Relaxed structures: amorphous SiO2/HfO2 with an oxide layer of 75% Cs and 25% B

Each slab has the added oxide between SiO2 below and HfO2 above. Learned potentials melted, quenched and relaxed it. DFT then relaxed only its middle, for up to 12 steps.

A slab (B2Cs6Hf24O102Si24), relaxed in r2SCAN:
158
Lattice="10.5 0 0 0 10.5 0 0 0 30" pbc="T T F"
O 10.41 6.859 5.346
O 7.79 6.24 5.355
O 4.939 6.402 5.407
O 6.233 4.165 5.58
O 9.533 4.225 5.686
O 2.525 7.428 5.73
O 0.733 9.463 5.717
O 2.498 0.951 5.896
Si 6.339 5.727 5.911
Si 9.263 5.832 5.938
O 10.414 1.648 6.002
O 7.831 2.153 5.977
O 5.089 1.95 6.139
Si 0.988 7.881 6.066
Si 1.001 0.464 6.343
Si 6.422 2.822 6.448
Si 9.294 2.764 6.411
Si 3.802 6.824 6.522
Si 3.625 1.691 6.807
O 2.949 3.075 7.294
O 6.349 5.993 7.517
O 4.55 7.909 7.487
O 3.467 5.588 7.556
O 9.305 6.053 7.562
O 0.857 7.606 7.668
O 0.977 0.293 7.949
O 1.061 4.887 7.905
O 3.947 0.714 8.04
O 9.174 3.035 8.035
O 6.599 3.22 8.035
O 7.126 8.416 7.992
Si 2.572 4.368 8.168
Si 5.906 7.375 8.223
Si 0.24 6.236 8.298
O 9.079 9.995 8.681
O 6.504 0.295 8.785
Si 7.905 3.385 9.012
Si 7.565 9.588 9.011
Si 0.058 10.388 9.183
Si 4.954 0.592 9.331
O 2.662 3.967 9.736
O 8.038 4.82 9.812
O 5.677 7.097 9.793
O 0.271 6.383 9.889
O 4.465 9.683 10.023
O 10.446 1.17 10.14
O 0.75 9.214 10.062
O 7.93 2.3 10.19
O 4.833 1.725 10.454
O 7.454 8.942 10.532
Si 6.445 7.755 11.049
Si 2.396 3.708 11.328
Si 8.123 5.216 11.398
Si 0.489 6.145 11.47
Si 1.163 9.044 11.612
Si 4.184 9.458 11.592
Si 0.173 1.406 11.706
Si 7.797 2.382 11.791
O 1.237 2.617 11.78
O 1.763 5.184 11.821
O 7.28 6.556 11.75
O 2.736 8.771 11.826
O 9.63 5.425 11.965
O 3.74 3.225 12.052
O 5.346 8.385 12.076
O 6.525 1.57 12.242
O 7.589 3.942 12.244
O 0.529 7.636 12.169
Si 4.808 1.857 12.306
O 9.234 1.805 12.395
O 0.657 10.442 12.355
O 4.172 0.298 12.456
O 4.905 2.15 13.937
Cs 7.501 9.989 13.911
Cs 4.596 5.644 13.983
O 6.474 7.718 15.018
Cs 8.795 4.308 15.409
O 6.07 4.154 15.723
Cs 4.026 9.208 15.689
Hf 5.452 2.405 15.865
Cs 10.09 8.588 15.971
O 6.998 1.154 16.208
B 6.697 7.209 16.215
O 3.636 1.794 16.645
O 3.136 6.491 16.727
O 7.945 6.771 16.697
Cs 0.665 1.72 16.791
O 0.702 6.152 16.846
B 1.998 5.957 17.184
O 5.717 7.092 17.229
O 8.813 2.377 18.088
O 8.828 10.051 18.11
Hf 7.392 1.034 18.213
O 5.688 2.306 18.209
O 2.322 10.455 18.245
O 5.49 10.202 18.296
O 9.041 4.933 18.404
O 2.173 5.244 18.41
Hf 3.984 1.108 18.462
O 5.644 4.856 18.451
Hf 7.274 6.144 18.566
Hf 4.242 6.338 18.587
Hf 10.472 6.274 18.832
O 0.619 8.167 19.071
O 8.78 7.313 19.404
O 3.571 8.037 19.419
O 0.507 2.829 19.674
O 5.973 7.234 19.682
O 3.658 2.633 19.777
Hf 9.014 3.405 19.796
Hf 9.225 9.234 19.837
Hf 2.055 9.372 19.844
Hf 5.685 3.544 19.939
Hf 2.099 3.891 20.026
Hf 5.47 9.097 19.974
O 7.318 2.281 20.128
O 7.335 10.022 20.322
O 7.364 4.874 20.36
O 3.894 5.168 20.389
O 3.874 10.414 20.433
O 0.464 5.305 20.456
O 0.324 10.333 20.464
O 2.106 3.886 22.066
O 5.604 3.885 22.066
O 9.104 3.885 22.067
O 2.103 9.135 22.067
O 5.605 9.136 22.069
O 9.104 9.136 22.069
O 2.106 1.161 22.262
O 5.607 1.16 22.262
O 9.104 1.159 22.267
O 2.108 6.411 22.259
O 5.604 6.41 22.262
O 9.105 6.409 22.266
Hf 0.355 0.046 22.554
Hf 3.855 0.047 22.551
Hf 7.355 0.046 22.556
Hf 0.356 5.297 22.55
Hf 3.856 5.296 22.551
Hf 7.354 5.297 22.551
Hf 2.107 2.633 23.649
Hf 5.606 2.631 23.649
Hf 2.107 7.881 23.649
Hf 9.105 2.632 23.651
Hf 5.605 7.881 23.652
Hf 9.106 7.881 23.652
O 0.356 3.923 24.02
O 3.855 3.924 24.022
O 7.351 3.923 24.021
O 0.355 9.171 24.024
O 3.851 9.175 24.021
O 7.355 9.174 24.027
O 0.356 1.484 24.076
O 3.857 1.484 24.076
O 7.354 1.484 24.08
O 0.358 6.731 24.075
O 3.856 6.734 24.078
O 7.354 6.735 24.076

A slab (B2Cs6Hf24O102Si24), relaxed in r2SCAN:
158
Lattice="10.5 0 0 0 10.5 0 0 0 30" pbc="T T F"
O 8.519 3.264 5.349
O 7.074 5.351 5.278
O 4.987 6.878 5.438
O 9.658 9.838 5.469
O 0.181 1.954 5.617
O 0.359 4.674 5.629
O 10.15 7.222 5.64
O 5.812 2.971 5.716
O 2.232 6.563 5.707
O 7.643 7.976 5.718
O 3.707 4.437 5.752
Si 7.146 3.866 5.946
Si 6.57 6.749 5.928
Si 9.993 3.36 6.04
Si 3.713 6.039 6.1
Si 9.18 8.419 6.145
Si 0.732 6.16 6.209
Si 0.029 0.477 6.269
O 3.584 1.677 6.361
Si 4.358 3.107 6.45
O 1.559 10.446 6.477
Si 2.772 0.63 7.319
O 6.54 6.491 7.516
O 7.267 3.893 7.571
O 9.779 0.637 7.713
O 9.819 3.483 7.652
O 3.912 6.239 7.704
O 0.684 6.24 7.839
O 9.44 8.628 7.764
O 3.672 9.899 7.921
O 4.418 3.445 8.02
O 2.139 1.494 8.547
Si 8.556 4.02 8.526
Si 5.299 6.483 8.528
O 8.817 5.601 8.849
Si 9.726 9.904 8.79
O 5.31 7.982 9.106
Si 10.366 6.079 9.235
Si 4.279 9.2 9.224
Si 4.541 3.963 9.555
O 5.551 5.291 9.568
O 8.369 9.981 9.664
O 0.543 10.152 9.663
O 8.346 3.037 9.781
Si 1.431 1.008 9.935
O 0.463 4.85 10.079
O 3.013 8.627 10.055
O 5.082 10.312 10.094
O 5.356 2.702 10.208
O 10.428 7.416 10.161
O 0.607 2.256 10.456
O 3.337 4.337 10.513
O 2.401 0.453 11.131
Si 0.593 3.709 11.206
Si 8.451 2.706 11.349
Si 8.3 10.077 11.261
Si 2.672 9.349 11.449
O 8.55 1.118 11.704
Si 5.373 10.222 11.678
Si 5.542 2.668 11.795
Si 0.006 7.854 11.762
O 9.43 9.132 11.879
O 6.858 9.545 11.865
O 9.639 3.581 11.995
O 7.074 3.197 12.062
Cs 7.116 6.267 12.056
O 1.762 3.893 12.238
O 1.456 8.588 12.156
O 4.008 6.156 12.264
O 4.091 9.422 12.329
O 5.479 1.159 12.382
Si 3.299 4.72 12.384
O 4.528 3.518 12.655
O 10.103 6.762 12.78
O 2.949 4.867 14.002
Cs 2.592 2.028 14.52
Cs 3.867 7.262 14.644
Cs 8.676 9.575 14.684
Cs 6.997 2.759 15.067
Cs 0.226 5.128 15.054
O 9.927 1.935 15.441
O 7.462 6.454 15.461
O 6.136 0.13 15.914
O 9.503 7.816 16.968
B 5.926 10.079 17.032
Hf 7.61 7.007 17.142
Hf 10.444 1.631 17.172
O 6.208 8.71 17.459
O 9.159 0.072 17.75
O 1.263 0.182 17.709
O 1.258 3.064 17.657
O 7.408 3.557 17.693
O 5.974 5.479 17.795
B 6.196 4.107 17.957
O 5.267 0.203 18.194
Hf 10.377 8.917 18.263
O 1.814 5.64 18.509
O 8.671 5.737 18.596
O 5.21 3.477 18.73
O 9.589 2.145 19.049
O 1.932 8.713 18.963
Hf 1.752 3.832 19.314
O 8.586 8.83 19.316
Hf 8.496 3.747 19.384
Hf 5.385 8.859 19.375
Hf 1.996 0.192 19.576
O 3.048 2.008 19.621
O 4.067 7.307 19.571
Hf 8.565 0.442 19.665
Hf 5.186 1.536 19.747
Hf 5.223 5.611 19.731
O 6.581 7.276 19.761
O 7.168 2.05 19.898
Hf 2.032 6.923 19.888
O 0.058 7.408 19.917
Hf 8.622 7.004 20.094
O 0.051 10.292 20.217
O 10.481 4.308 20.258
O 3.418 4.818 20.334
O 3.835 10.061 20.255
O 6.692 10.096 20.321
O 7.019 4.777 20.384
O 1.743 0.779 21.913
O 5.248 0.776 21.913
O 8.745 0.779 21.916
O 1.742 6.03 21.915
O 5.247 6.027 21.91
O 8.748 6.027 21.91
O 1.746 3.501 22.11
O 5.246 3.499 22.103
O 8.747 3.499 22.112
O 5.247 8.748 22.106
O 1.745 8.752 22.112
O 8.745 8.75 22.107
Hf 3.496 4.614 22.394
Hf 6.997 4.614 22.393
Hf 10.497 4.616 22.399
Hf 3.497 9.864 22.395
Hf 6.996 9.866 22.397
Hf 10.494 9.866 22.399
Hf 1.746 2.028 23.499
Hf 5.246 2.028 23.496
Hf 8.745 2.028 23.503
Hf 1.745 7.278 23.5
Hf 5.247 7.276 23.496
Hf 8.745 7.277 23.496
O 3.495 0.732 23.868
O 6.996 0.733 23.872
O 10.496 0.733 23.874
O 3.497 3.174 23.921
O 6.992 3.176 23.923
O 10.496 3.176 23.926
O 3.498 5.981 23.869
O 6.997 5.982 23.866
O 10.494 5.983 23.873
O 3.497 8.423 23.923
O 6.995 8.425 23.924
O 10.493 8.426 23.924

A slab (B2Cs6Hf24O102Si24), relaxed in r2SCAN:
158
Lattice="10.5 0 0 0 10.5 0 0 0 30" pbc="T T F"
O 1.726 0.815 5.268
O 8.563 4.352 5.321
O 8.873 7.211 5.401
O 9.904 9.843 5.389
O 4.494 1.259 5.467
O 7.326 1.817 5.592
O 9.898 2.016 5.626
O 2.766 3.223 5.649
Si 0.227 0.651 5.93
O 5.592 3.574 5.873
O 6.58 5.995 5.93
Si 2.967 1.622 5.96
Si 8.563 2.838 6.007
Si 8.208 5.837 5.977
Si 5.797 2.002 6.135
O 1.761 5.754 6.154
Si 9.53 8.482 6.216
Si 2.728 4.519 6.603
Si 5.654 4.928 6.738
O 0.451 7.987 6.77
O 4.114 5.325 6.864
Si 1.43 6.865 7.305
O 8.553 8.902 7.43
O 0.432 0.506 7.546
O 8.64 5.703 7.548
O 2.876 1.287 7.554
O 8.455 3.114 7.621
O 5.712 1.647 7.705
O 2.737 7.598 7.935
O 2.188 3.916 8.018
O 6.353 4.644 8.185
Si 7.969 4.474 8.395
Si 1.719 0.686 8.529
O 0.811 6.047 8.557
O 6.681 10.021 8.848
Si 8.082 9.222 8.927
Si 6.071 1.124 9.145
Si 1.718 4.873 9.234
O 2.192 9.788 9.166
Si 2.86 8.34 9.365
O 4.489 8.472 9.452
O 7.771 7.831 9.707
O 1.378 1.591 9.827
O 7.029 2.108 9.916
O 8.327 4.699 9.928
O 9.072 10.077 9.854
O 3.048 5.294 10.027
O 4.981 0.49 10.196
O 0.663 4.218 10.219
Si 5.448 9.427 10.221
O 9.487 2.303 10.678
O 2.337 7.622 10.698
Si 0.446 1.742 11.152
Si 7.987 2.16 11.244
Si 7.568 7.806 11.349
Si 3.012 6.233 11.413
O 6.235 8.794 11.447
Si 8.251 4.885 11.546
Si 9.149 10.152 11.526
O 0.108 0.284 11.824
Si 0.678 4.402 11.831
O 7.498 6.291 11.868
O 7.963 0.712 11.97
O 8.781 8.659 12.031
O 7.539 3.492 12.055
O 9.704 4.921 12.245
O 4.317 6.408 12.205
O 0.99 2.832 12.25
O 1.774 5.479 12.277
Cs 3.626 3.713 14.339
Cs 4.538 8.93 14.425
O 1.873 10.34 14.948
O 6.82 9.843 15.501
Cs 7.036 6.404 15.735
B 2.592 0.416 15.801
Cs 0.169 2.538 15.866
Cs 6.513 2.442 16.045
Cs 0.824 7.358 16.049
O 3.413 1.112 16.479
O 8.755 4.478 16.625
O 3.719 5.058 16.604
O 3.723 7.531 16.635
O 8.735 0.721 16.75
O 8.716 8.406 16.74
Si 7.887 9.817 16.685
B 4.069 6.297 17.071
O 4.841 6.269 18.256
O 7.345 9.819 18.313
O 4.765 2.763 18.435
O 10.063 6.35 18.433
O 10.028 2.735 18.474
O 2.238 2.814 18.469
O 7.519 6.308 18.531
O 2.202 9.773 18.459
O 4.707 9.84 18.486
O 7.509 2.764 18.589
Hf 8.822 4.543 18.614
O 2.339 6.29 18.612
O 9.91 9.78 18.694
Hf 3.568 1.052 18.807
Hf 3.519 4.436 18.796
Hf 3.528 8.162 18.814
Hf 8.873 1.085 18.871
Hf 8.881 7.973 18.852
Hf 0.899 2.807 20.036
Hf 6.151 2.815 20.044
Hf 0.913 6.269 20.042
Hf 6.201 6.268 20.041
Hf 6.126 9.803 20.018
Hf 0.894 9.786 20.064
O 10.296 4.545 20.177
O 4.999 4.585 20.195
O 5.026 7.997 20.19
O 5.02 1.056 20.271
O 10.311 7.987 20.344
O 2.338 1.037 20.442
O 10.311 1.081 20.355
O 7.548 8.104 20.448
O 7.544 0.947 20.462
O 2.32 4.488 20.482
O 7.524 4.56 20.465
O 2.329 8.103 20.48
O 1.166 2.788 22.153
O 6.416 2.788 22.159
O 1.164 6.29 22.154
O 6.414 6.291 22.159
O 1.164 9.788 22.154
O 6.413 9.789 22.16
O 3.695 2.789 22.352
O 8.943 2.79 22.356
O 3.693 6.289 22.353
O 8.941 6.292 22.357
O 3.692 9.79 22.353
O 8.941 9.79 22.356
Hf 2.581 1.04 22.637
Hf 7.83 1.04 22.645
Hf 2.582 4.537 22.637
Hf 7.831 4.54 22.643
Hf 2.58 8.039 22.637
Hf 7.828 8.041 22.646
Hf 5.167 2.788 23.743
Hf 10.419 2.789 23.741
Hf 5.164 6.288 23.743
Hf 10.417 6.29 23.74
Hf 5.164 9.789 23.744
Hf 10.417 9.789 23.741
O 1.212 1.04 24.108
O 6.461 1.039 24.116
O 1.213 4.537 24.108
O 6.461 4.538 24.113
O 1.212 8.04 24.111
O 6.46 8.039 24.118
O 4.019 1.04 24.166
O 9.272 1.04 24.169
O 4.021 4.539 24.167
O 9.273 4.542 24.168
O 4.019 8.039 24.165
O 9.272 8.041 24.169

A slab (B2Cs6Hf24O102Si24), relaxed in r2SCAN:
158
Lattice="10.5 0 0 0 10.5 0 0 0 30" pbc="T T F"
O 9.453 1.031 5.283
O 2.692 1.472 5.295
O 0.976 9.902 5.275
O 3.265 4.152 5.518
O 4.354 6.725 5.541
O 9.105 8.671 5.482
O 3.424 9.337 5.468
O 8.498 3.562 5.664
Si 9.963 10.041 5.794
O 0.69 3.065 5.913
Si 2.359 10.477 5.89
Si 2.338 2.895 6.045
O 5.934 4.643 5.953
O 8.193 6.123 6.008
Si 9.647 2.476 6.078
Si 4.397 5.188 6.156
Si 4.208 8.184 6.288
Si 7.524 4.675 6.393
Si 8.807 7.499 6.615
O 5.645 8.907 6.566
O 9.979 10.101 7.416
O 2.252 0.192 7.522
O 10.143 7.243 7.478
O 9.347 2.107 7.641
O 2.799 2.696 7.602
O 3.351 7.867 7.641
O 3.961 5.355 7.724
O 7.769 8.031 7.722
O 7.481 0.161 7.768
Si 6.704 9.219 7.752
O 7.533 4.379 7.979
Si 9.003 0.622 8.198
Si 2.952 1.328 8.467
Si 3.072 6.487 8.476
O 1.5 6.109 8.61
O 4.458 0.77 8.73
Si 0.014 6.519 8.809
O 9.832 5.084 8.892
O 5.84 9.07 9.117
Si 8.374 4.612 9.361
O 9.135 0.503 9.767
Si 4.789 10.06 9.826
O 2.175 1.609 9.89
O 10.275 7.668 9.909
O 3.482 6.723 10.039
O 7.825 5.911 10.223
O 8.643 3.385 10.402
O 3.675 3.696 10.445
O 3.45 9.285 10.376
Si 2.301 2.861 10.935
Si 3.163 7.867 11.134
O 5.454 0.082 11.159
O 0.946 3.653 11.271
Si 9.291 0.549 11.36
Si 0.031 8.243 11.381
Si 9.723 3.462 11.709
Si 8.481 6.219 11.695
O 1.6 7.892 11.709
O 10.305 9.806 11.705
O 5.88 2.455 11.829
Si 4.518 3.307 11.814
O 10.083 1.82 11.896
O 9.687 5.168 11.89
O 7.846 0.484 12.08
O 9.265 7.582 12.182
Si 6.26 0.894 12.296
O 3.144 2.496 12.377
O 4.131 7.618 12.409
O 7.17 6.235 12.639
O 4.848 4.65 12.655
O 8.851 3.391 13.229
Si 6.031 5.436 13.454
O 5.78 0.548 13.749
B 4.048 7.253 13.78
Cs 2.692 10.359 13.811
Cs 1.508 5.069 13.98
B 8.322 4.251 14.147
O 6.913 4.36 14.299
O 5.192 6.55 14.282
O 3.03 7.538 14.541
Cs 7.339 8.827 14.895
O 9.11 4.974 14.995
Cs 9.844 1.52 15.743
Cs 5.079 2.243 15.822
O 2.283 0.624 16.848
O 0.593 4.125 16.908
Hf 9.181 5.096 17
O 7.565 0.434 17.144
O 7.737 3.841 17.288
O 8.124 6.785 17.318
Cs 2.338 7.385 17.311
Hf 1.838 0.568 18.643
O 5.552 2.022 18.749
O 5.546 5.645 18.723
O 0.709 9.351 18.675
O 0.213 1.98 18.763
Hf 1.224 3.89 18.782
O 10.351 5.522 18.769
Hf 7.097 0.494 18.92
O 6.167 9.004 18.907
Hf 6.69 3.813 18.98
Hf 7.089 7.102 18.977
O 2.785 5.033 19.257
O 2.705 2.418 19.363
O 3.538 0.001 19.741
O 7.965 2.403 19.672
O 7.87 5.234 19.773
O 8.778 0.02 20.006
O 3.536 7.572 20.028
O 8.732 7.636 20.02
Hf 4.252 5.751 20.308
Hf 10.221 9.061 20.288
Hf 4.351 1.894 20.352
Hf 4.787 9.021 20.418
Hf 9.716 1.848 20.466
Hf 9.648 5.819 20.566
O 0.172 3.824 20.737
O 5.303 3.79 20.722
O 0.678 0.368 20.871
O 5.811 0.378 20.854
O 5.947 7.249 20.851
O 0.582 7.272 20.887
O 2.445 2.068 22.436
O 7.695 2.067 22.437
O 2.444 5.561 22.434
O 7.694 5.564 22.439
O 2.443 9.066 22.431
O 7.692 9.065 22.436
O 5.166 2.062 22.625
O 10.417 2.07 22.632
O 5.166 5.559 22.63
O 10.415 5.565 22.63
O 5.165 9.061 22.628
O 10.415 9.066 22.632
Hf 1.031 0.318 22.918
Hf 6.282 0.313 22.918
Hf 1.034 3.818 22.92
Hf 6.284 3.812 22.918
Hf 1.029 7.315 22.915
Hf 6.28 7.311 22.919
Hf 3.699 2.061 24.019
Hf 8.947 2.067 24.023
Hf 3.695 5.559 24.019
Hf 8.947 5.564 24.022
Hf 3.693 9.061 24.017
Hf 8.944 9.064 24.022
O 2.401 0.313 24.391
O 4.843 0.312 24.441
O 7.65 0.315 24.394
O 10.092 0.317 24.443
O 2.403 3.816 24.395
O 4.845 3.808 24.444
O 7.652 3.815 24.395
O 10.095 3.818 24.448
O 2.399 7.316 24.387
O 4.84 7.309 24.443
O 7.649 7.318 24.394
O 10.091 7.314 24.444

A slab (B2Cs6Hf24O102Si24), relaxed in r2SCAN:
158
Lattice="10.5 0 0 0 10.5 0 0 0 30" pbc="T T F"
O 9.097 1.572 5.178
O 8.231 4.339 5.266
O 7.171 6.848 5.268
O 8.261 9.441 5.324
O 0.413 10.182 5.567
Si 9.341 0.075 5.829
O 5.529 4.785 5.938
Si 7.1 5.345 5.948
O 3.192 10.084 5.919
Si 8.939 3.014 5.97
Si 7.196 8.347 5.956
O 5.653 8.899 5.974
O 5.599 0.946 6.152
O 2.897 3.779 6.391
O 10.487 3.394 6.481
Si 4.717 10.113 6.539
Si 1.708 10.411 6.551
O 1.726 1.472 6.989
O 7.702 2.66 6.994
Si 4.393 4.19 6.997
Si 1.526 3.075 7.055
Si 6.295 1.896 7.29
O 9.164 0.213 7.447
O 7.541 5.536 7.508
O 7.702 8.119 7.485
O 5.116 2.912 7.693
O 1.435 9.415 7.807
O 4.487 10.1 8.148
O 4.138 5.215 8.23
O 6.744 0.899 8.482
Si 7.386 6.855 8.452
O 1.603 3.578 8.588
Si 8.28 0.438 8.767
O 5.848 6.997 8.951
O 9.048 1.683 9.442
Si 4.977 5.749 9.502
Si 1.508 9.453 9.455
O 0.624 5.779 9.739
Si 4.403 10.002 9.739
O 8.272 6.712 9.774
O 8.132 9.773 9.892
Si 1.237 4.291 9.976
O 5.977 4.534 9.993
O 3.017 9.225 10.002
O 1.079 0.379 10.127
O 0.529 8.336 10.083
O 4.539 0.979 10.441
O 5.578 9.123 10.402
O 0.069 3.447 10.677
O 4.138 6.344 10.717
Si 9.387 2.395 10.831
Si 0.545 6.93 10.886
O 2.502 4.419 10.958
Si 7.003 9.52 11.034
O 8.079 3.205 11.278
Si 6.724 4.057 11.341
Si 8.153 6.761 11.396
Si 1.002 0.83 11.695
Si 5.301 1.329 11.846
Si 3.069 5.714 11.811
O 9.708 6.747 11.831
O 6.662 0.366 11.918
O 9.936 1.29 11.909
O 1.813 6.787 11.863
O 7.486 8.194 11.868
O 5.719 2.919 12.029
O 7.241 5.515 11.998
O 2.022 2.02 12.193
O 1.664 10.274 12.785
O 4.291 0.889 13.043
O 3.725 5.498 13.207
Si 2.654 1.036 13.393
Cs 5.23 7.882 13.977
O 2.449 1.39 14.896
Cs 4.617 3.473 14.956
Cs 10.374 3.466 15.962
O 7.092 7.463 16.305
O 7.496 9.826 16.446
B 7.79 8.537 16.817
Cs 0.777 10.289 16.761
O 6.253 2.272 17.073
O 6.4 4.626 17.424
O 9.241 5.3 17.709
Hf 7.343 0.733 17.84
O 8.699 8.218 17.811
O 9.012 1.766 17.891
B 6.219 3.366 17.907
Hf 7.51 6.266 17.944
Cs 4.221 8.872 17.948
Cs 3.575 5.452 18.22
O 5.991 6.999 19.096
O 2.881 0.288 19.228
O 5.818 0.331 19.21
O 5.896 3.12 19.236
O 3.135 3.174 19.38
O 0.476 3.381 19.422
O 0.464 7.014 19.445
O 8.264 10.353 19.44
Hf 9.905 5.14 19.611
O 0.213 10.363 19.592
Hf 4.176 1.627 19.859
Hf 9.587 1.754 19.914
O 8.365 6.522 19.924
Hf 9.525 8.626 19.87
O 8.5 3.75 20.103
O 2.75 8.578 20.77
O 2.743 5.304 20.899
Hf 1.784 10.356 20.933
Hf 1.865 3.439 20.984
Hf 6.64 7.08 20.998
Hf 6.858 10.375 21.021
Hf 6.841 3.336 21.084
Hf 1.693 6.965 21.112
O 8.058 1.586 21.23
O 8.047 8.661 21.207
O 2.906 1.62 21.421
O 0.382 1.73 21.471
O 5.557 1.685 21.486
O 0.254 5.183 21.506
O 5.986 5.169 21.465
O 0.264 8.656 21.523
O 5.569 8.756 21.482
O 1.518 3.438 23.157
O 6.768 3.432 23.163
O 1.518 6.936 23.161
O 6.767 6.936 23.162
O 1.516 10.434 23.156
O 6.768 10.441 23.163
O 4.24 3.435 23.355
O 9.49 3.437 23.354
O 4.241 6.935 23.356
O 9.489 6.936 23.355
O 4.24 10.437 23.352
O 9.489 10.435 23.352
Hf 0.104 1.686 23.638
Hf 5.358 1.686 23.648
Hf 0.105 5.187 23.644
Hf 5.354 5.185 23.645
Hf 0.105 8.686 23.642
Hf 5.355 8.687 23.643
Hf 2.768 3.434 24.744
Hf 8.02 3.435 24.747
Hf 2.769 6.934 24.745
Hf 8.02 6.935 24.746
Hf 2.768 10.434 24.741
Hf 8.021 10.435 24.746
O 1.474 1.687 25.111
O 6.725 1.689 25.126
O 1.474 5.186 25.119
O 6.725 5.187 25.118
O 1.474 8.69 25.116
O 6.725 8.689 25.116
O 3.916 1.683 25.17
O 9.168 1.684 25.167
O 3.916 5.184 25.17
O 9.167 5.185 25.169
O 3.915 8.685 25.167
O 9.167 8.686 25.17

A slab (B2Cs6Hf24O102Si24), relaxed in r2SCAN:
158
Lattice="10.5 0 0 0 10.5 0 0 0 30" pbc="T T F"
O 8.393 4.509 5.114
O 8.244 7.063 5.104
O 7.973 9.884 5.189
O 0.347 5.81 5.325
O 7.394 2.097 5.456
O 5.726 4.216 5.589
O 3.001 4.612 5.618
Si 9.213 5.822 5.641
O 9.852 1.128 5.792
Si 7.237 3.66 5.893
Si 8.273 8.459 5.946
Si 8.248 0.815 5.965
O 0.649 3.451 6.036
Si 1.443 4.853 6.129
O 4.195 2.248 6.225
Si 4.308 3.884 6.312
O 9.821 8.393 6.382
Si 0.405 1.994 6.673
O 1.873 1.411 6.923
O 1.326 9.439 7.192
Si 3.43 1.327 7.313
O 9.158 5.789 7.267
O 7.431 8.527 7.361
O 3.8 10.243 7.417
O 7.784 0.582 7.519
O 7.485 3.846 7.506
O 1.698 5.361 7.659
Si 0.031 8.687 7.785
O 4.382 4.26 7.916
O 3.086 7.684 7.98
Si 2.68 9.255 8.04
O 10.147 2.132 8.068
Si 8.338 4.94 8.364
Si 7.905 9.722 8.399
Si 1.965 6.646 8.598
O 0.535 7.417 8.655
O 9.495 9.501 8.729
O 3.798 1.893 8.785
Si 4.399 3.321 9.258
O 7.38 5.854 9.281
O 9.297 4.159 9.417
Si 9.842 2.64 9.543
O 2.537 9.673 9.606
O 6.938 9.606 9.67
O 5.828 3.004 9.981
O 2.353 6.324 10.101
O 8.754 1.604 10.169
O 3.592 4.154 10.396
O 5.043 6.386 10.355
O 0.618 2.602 10.539
Si 6.611 6.12 10.674
Si 3.635 5.715 10.854
Si 7.005 9.113 11.206
Si 2.567 9.983 11.197
O 7.328 7.482 11.302
O 1.103 0.138 11.542
Si 6.079 3.207 11.586
O 3.632 0.614 11.66
Si 8.46 1.246 11.723
O 6.625 4.794 11.68
Si 0.818 1.703 11.89
O 5.584 9.254 11.94
O 8.118 10.144 11.865
O 2.669 8.585 11.998
O 7.24 2.217 12.163
O 3.467 6.063 12.415
O 4.753 2.894 12.459
O 9.809 1.609 12.59
O 2.033 2.329 12.743
Si 3.615 1.72 12.916
Si 3.114 7.513 13.165
B 5.502 8.935 13.287
Cs 10.029 8.288 13.563
O 4.557 8.073 13.756
O 6.477 9.393 14.101
O 2.087 7.309 14.322
O 3.877 1.214 14.361
Cs 6.079 5.161 14.776
O 7.662 7.727 15.332
B 6.84 8.823 15.326
Cs 8.949 1.125 16.116
Cs 2.001 5.039 16.255
O 7.693 3.634 16.507
O 6.475 9.366 16.509
Cs 3.305 9.195 16.618
Cs 5.231 1.882 17.06
O 6.53 6.086 17.473
Hf 7.695 7.867 17.46
O 9.311 8.997 17.495
O 10.245 4.429 18.035
Hf 8.16 4.525 18.094
O 0.281 0.779 18.381
O 3.973 4.351 18.528
O 1.027 7.531 18.604
O 8.78 6.564 18.7
O 3.858 7.356 18.865
Hf 5.126 5.838 18.964
Hf 0.141 9.356 18.97
O 4.561 0.028 19.116
O 6.755 8.226 19.237
O 8.655 2.957 19.343
Hf 0.25 2.515 19.432
Hf 0.232 5.9 19.489
O 2.364 2.027 19.637
O 6.62 4.467 19.597
O 1.38 4.263 19.948
O 7.053 1.023 19.997
O 1.929 9.494 20.19
Hf 6.155 9.837 20.339
Hf 3.257 3.798 20.409
Hf 3.275 0.483 20.465
O 9.553 8.961 20.548
Hf 2.889 7.67 20.589
Hf 7.175 2.846 20.678
Hf 7.981 7.211 20.711
O 4.644 2.26 20.913
O 9.368 5.606 20.937
O 4.221 5.684 20.858
O 1.292 6.582 21.146
O 10.448 1.878 21.165
O 4.387 9.16 21.249
O 7.146 8.833 21.73
O 6.693 6.309 21.958
O 8.236 3.272 22.326
O 8.985 7.455 22.445
O 3.233 3.877 22.539
O 5.864 0.496 22.648
Hf 9.658 9.408 22.613
O 3.25 0.498 22.699
O 8.571 0.6 22.677
O 5.761 3.943 22.658
O 3.3 7.347 22.663
O 0.479 3.97 22.882
Hf 10.309 5.966 22.865
Hf 4.74 2.224 23.035
Hf 9.908 2.168 23.142
Hf 4.846 5.758 23.065
O 0.551 0.311 23.207
O 0.572 7.915 23.412
Hf 4.647 9.437 23.378
Hf 7.422 7.179 23.736
O 5.446 7.706 23.867
Hf 7.333 3.871 24.06
O 8.725 5.603 24.073
Hf 7.2 0.557 24.213
Hf 2.026 3.973 24.184
O 8.161 9.079 24.175
Hf 2.126 0.694 24.346
Hf 2.267 7.32 24.322
O 6.094 2.31 24.543
O 3.373 2.294 24.575
O 6.295 5.545 24.562
O 3.452 5.585 24.584
O 0.997 5.729 24.626
O 8.569 2.227 24.695
O 0.896 2.303 24.747
O 2.828 9.275 24.77
O 5.584 10.114 24.953
